Relaxed crystal structures

Hf5B12 (R-3m), relaxed in r2SCAN:
{"group": "R-3m", "cell": {"a": 5.394, "c": 20.906}, "sites": [["Hf", "6c", 0, 0, 0.3337], ["Hf", "3b", 0, 0, 0.5], ["Hf", "6c", 0, 0, 0.1678], ["B", "36i", 0.332, 0, 0.0835]]}

Ti8B16H (P-6m2), relaxed in r2SCAN:
{"group": "P-6m2", "cell": {"a": 6.077, "c": 6.443}, "sites": [["H", "1a", 0, 0, 0], ["Ti", "3j", 0.1699, 0.8301, 0], ["Ti", "1e", "2/3", "1/3", 0], ["Ti", "3k", 0.1668, 0.8332, 0.5], ["Ti", "1f", "2/3", "1/3", 0.5], ["B", "2g", 0, 0, 0.2538], ["B", "6n", 0.5, 0.5, 0.2508], ["B", "6n", 0.8324, 0.1676, 0.2522], ["B", "2h", "1/3", "2/3", 0.2516]]}

Ta4BeB7 (P63/mmc), relaxed in r2SCAN:
{"group": "P6_3/mmc", "cell": {"a": 6.271, "c": 6.531}, "sites": [["Ta", "2a", 0, 0, 0], ["Ta", "6g", 0.5, 0, 0], ["Be", "2c", "1/3", "2/3", 0.25], ["B", "2d", "1/3", "2/3", 0.75], ["B", "6h", 0.1627, 0.3254, 0.25], ["B", "6h", 0.8336, 0.6672, 0.25]]}
